Relaxed structures from a DFT study of a neutral B atom on Ge's site in clean Ge(001)-2×1

They can include metastable forms and reference structures, such as a clean host or a free molecule. Learned potentials proposed many of the starting structures, and made any amorphous part.

A slab (BGe111H16), relaxed in r2SCAN+rVV10 with the first 32 atoms held:
128
Lattice="11.3144 0 0 0 11.3144 0 0 0 32.5" pbc="T T F"
H 3.415 0.586 6
H 9.072 0.586 6
H 5.071 2.242 6
H 10.728 2.242 6
H 0.586 3.415 6
H 6.244 3.415 6
H 2.242 5.071 6
H 7.899 5.071 6
H 3.415 6.244 6
H 9.072 6.244 6
H 5.071 7.899 6
H 10.728 7.899 6
H 0.586 9.072 6
H 6.244 9.072 6
H 2.242 10.728 6
H 7.899 10.728 6
Ge 4.243 1.414 7
Ge 9.9 1.414 7
Ge 1.414 4.243 7
Ge 7.072 4.243 7
Ge 4.243 7.072 7
Ge 9.9 7.072 7
Ge 1.414 9.9 7
Ge 7.072 9.9 7
Ge 0 0 8.414
Ge 5.657 0 8.414
Ge 2.829 2.829 8.414
Ge 8.486 2.829 8.414
Ge 0 5.657 8.414
Ge 5.657 5.657 8.414
Ge 2.829 8.486 8.414
Ge 8.486 8.486 8.414
Ge 1.413 1.414 9.807
Ge 7.06 1.44 9.831
Ge 4.241 4.241 9.819
Ge 9.874 4.254 9.824
Ge 1.44 7.06 9.83
Ge 7.074 7.074 9.812
Ge 4.254 9.875 9.824
Ge 9.901 9.901 9.813
Ge 8.48 0.004 11.221
Ge 11.311 2.835 11.209
Ge 0.004 8.479 11.221
Ge 2.835 11.31 11.209
Ge 5.672 2.883 11.272
Ge 8.431 5.642 11.26
Ge 2.883 5.672 11.272
Ge 5.642 8.431 11.26
Ge 4.238 1.42 12.606
Ge 9.881 1.444 12.612
Ge 1.42 4.239 12.606
Ge 9.885 7.066 12.605
Ge 1.443 9.881 12.612
Ge 7.066 9.885 12.605
Ge 6.905 4.42 12.772
Ge 4.42 6.905 12.771
Ge 0.005 0.005 14.012
Ge 2.876 2.876 14.034
Ge 8.441 2.893 13.999
B 5.66 5.66 14.016
Ge 11.309 5.652 14.022
Ge 2.893 8.441 13.998
Ge 8.421 8.421 14.031
Ge 5.652 11.309 14.021
Ge 4.412 4.413 15.216
Ge 6.895 6.895 15.255
Ge 1.434 1.434 15.423
Ge 7.076 1.43 15.39
Ge 9.89 4.243 15.435
Ge 1.43 7.077 15.39
Ge 4.243 9.89 15.435
Ge 9.874 9.874 15.376
Ge 5.64 2.887 16.735
Ge 2.886 5.641 16.735
Ge 8.424 5.671 16.798
Ge 5.671 8.423 16.798
Ge 11.311 8.486 16.787
Ge 8.485 11.311 16.787
Ge 2.827 0.002 16.854
Ge 0.002 2.827 16.854
Ge 9.878 1.386 18.225
Ge 4.27 1.469 18.186
Ge 7.047 4.217 18.214
Ge 1.469 4.27 18.186
Ge 4.217 7.047 18.213
Ge 9.889 7.089 18.185
Ge 1.386 9.879 18.225
Ge 7.089 9.889 18.185
Ge 5.673 0.015 19.598
Ge 8.424 2.768 19.638
Ge 2.89 2.89 19.635
Ge 5.638 5.638 19.639
Ge 0.015 5.673 19.598
Ge 2.768 8.424 19.638
Ge 8.542 8.542 19.633
Ge 11.295 11.296 19.653
Ge 1.442 1.446 20.937
Ge 9.881 4.218 20.919
Ge 7.095 7.099 20.934
Ge 4.214 9.886 20.919
Ge 7.044 1.376 21.139
Ge 1.377 7.042 21.139
Ge 4.266 4.265 21.154
Ge 9.918 9.917 21.156
Ge 2.829 0.003 22.334
Ge 11.313 2.834 22.334
Ge 8.49 5.657 22.326
Ge 5.653 8.495 22.326
Ge 5.656 2.817 22.603
Ge 2.819 5.655 22.604
Ge 11.311 8.478 22.611
Ge 8.48 11.309 22.611
Ge 4.093 1.437 23.936
Ge 9.87 1.565 23.928
Ge 1.444 4.088 23.938
Ge 7.229 4.203 23.922
Ge 9.747 7.092 23.936
Ge 4.21 7.226 23.92
Ge 7.099 9.741 23.937
Ge 1.569 9.864 23.929
Ge 0.698 0.692 24.715
Ge 10.614 4.951 24.725
Ge 6.351 6.345 24.704
Ge 4.958 10.607 24.726
Ge 2.388 2.382 25.546
Ge 8.921 3.26 25.545
Ge 8.038 8.031 25.542
Ge 3.265 8.915 25.545

A slab (BGe111H16), relaxed in r2SCAN+rVV10 with the first 32 atoms held:
128
Lattice="11.3144 0 0 0 11.3144 0 0 0 32.5" pbc="T T F"
H 3.415 0.586 6
H 9.072 0.586 6
H 5.071 2.242 6
H 10.728 2.242 6
H 0.586 3.415 6
H 6.244 3.415 6
H 2.242 5.071 6
H 7.899 5.071 6
H 3.415 6.244 6
H 9.072 6.244 6
H 5.071 7.899 6
H 10.728 7.899 6
H 0.586 9.072 6
H 6.244 9.072 6
H 2.242 10.728 6
H 7.899 10.728 6
Ge 4.243 1.414 7
Ge 9.9 1.414 7
Ge 1.414 4.243 7
Ge 7.072 4.243 7
Ge 4.243 7.072 7
Ge 9.9 7.072 7
Ge 1.414 9.9 7
Ge 7.072 9.9 7
Ge 0 0 8.414
Ge 5.657 0 8.414
Ge 2.829 2.829 8.414
Ge 8.486 2.829 8.414
Ge 0 5.657 8.414
Ge 5.657 5.657 8.414
Ge 2.829 8.486 8.414
Ge 8.486 8.486 8.414
Ge 1.413 1.413 9.806
Ge 7.06 1.44 9.831
Ge 4.241 4.241 9.819
Ge 9.875 4.254 9.825
Ge 1.44 7.06 9.831
Ge 7.073 7.073 9.812
Ge 4.254 9.875 9.825
Ge 9.901 9.901 9.813
Ge 8.48 0.004 11.22
Ge 11.311 2.835 11.208
Ge 0.005 8.48 11.22
Ge 2.835 11.311 11.209
Ge 5.672 2.883 11.272
Ge 8.431 5.642 11.26
Ge 2.883 5.672 11.272
Ge 5.642 8.431 11.26
Ge 4.238 1.421 12.606
Ge 9.88 1.444 12.612
Ge 1.42 4.238 12.606
Ge 9.885 7.067 12.605
Ge 1.444 9.881 12.612
Ge 7.067 9.885 12.605
Ge 6.906 4.42 12.772
Ge 4.419 6.906 12.772
Ge 0.01 0.01 14.01
Ge 2.88 2.881 14.035
Ge 8.436 2.888 14
Ge 11.303 5.647 14.019
B 5.664 5.664 14.016
Ge 2.888 8.436 14
Ge 8.426 8.426 14.033
Ge 5.647 11.303 14.019
Ge 4.418 4.419 15.218
Ge 6.9 6.9 15.254
Ge 1.439 1.439 15.423
Ge 7.068 1.422 15.389
Ge 9.885 4.237 15.435
Ge 1.421 7.069 15.389
Ge 4.238 9.885 15.435
Ge 9.882 9.883 15.377
Ge 5.641 2.887 16.735
Ge 2.886 5.643 16.735
Ge 8.424 5.671 16.797
Ge 5.672 8.424 16.798
Ge 11.311 8.486 16.787
Ge 8.485 11.312 16.787
Ge 2.827 0.002 16.853
Ge 0.002 2.827 16.854
Ge 9.878 1.388 18.226
Ge 4.268 1.47 18.186
Ge 7.049 4.215 18.212
Ge 1.47 4.269 18.186
Ge 4.216 7.05 18.214
Ge 9.887 7.091 18.186
Ge 1.388 9.878 18.225
Ge 7.091 9.888 18.185
Ge 5.716 0.057 19.595
Ge 2.847 2.848 19.637
Ge 8.467 2.812 19.642
Ge 5.596 5.596 19.634
Ge 0.057 5.716 19.595
Ge 2.811 8.468 19.642
Ge 8.499 8.5 19.638
Ge 11.254 11.253 19.648
Ge 1.387 1.393 20.936
Ge 9.936 4.274 20.921
Ge 7.039 7.045 20.934
Ge 4.267 9.942 20.92
Ge 7.092 1.423 21.138
Ge 1.425 7.09 21.138
Ge 4.22 4.218 21.153
Ge 9.872 9.87 21.156
Ge 2.828 0.006 22.334
Ge 11.312 2.835 22.334
Ge 8.49 5.66 22.327
Ge 5.651 8.496 22.325
Ge 5.657 2.817 22.602
Ge 2.819 5.654 22.602
Ge 11.313 8.479 22.611
Ge 8.48 11.309 22.61
Ge 4.279 1.256 23.94
Ge 10.053 1.38 23.928
Ge 1.264 4.267 23.936
Ge 7.05 4.385 23.918
Ge 9.935 6.911 23.939
Ge 4.39 7.041 23.919
Ge 6.917 9.921 23.934
Ge 1.389 10.049 23.927
Ge 2.136 2.124 24.72
Ge 9.188 3.52 24.719
Ge 7.789 7.777 24.716
Ge 3.529 9.18 24.718
Ge 0.44 0.433 25.54
Ge 6.092 6.085 25.524
Ge 10.878 5.209 25.552
Ge 5.221 10.866 25.551
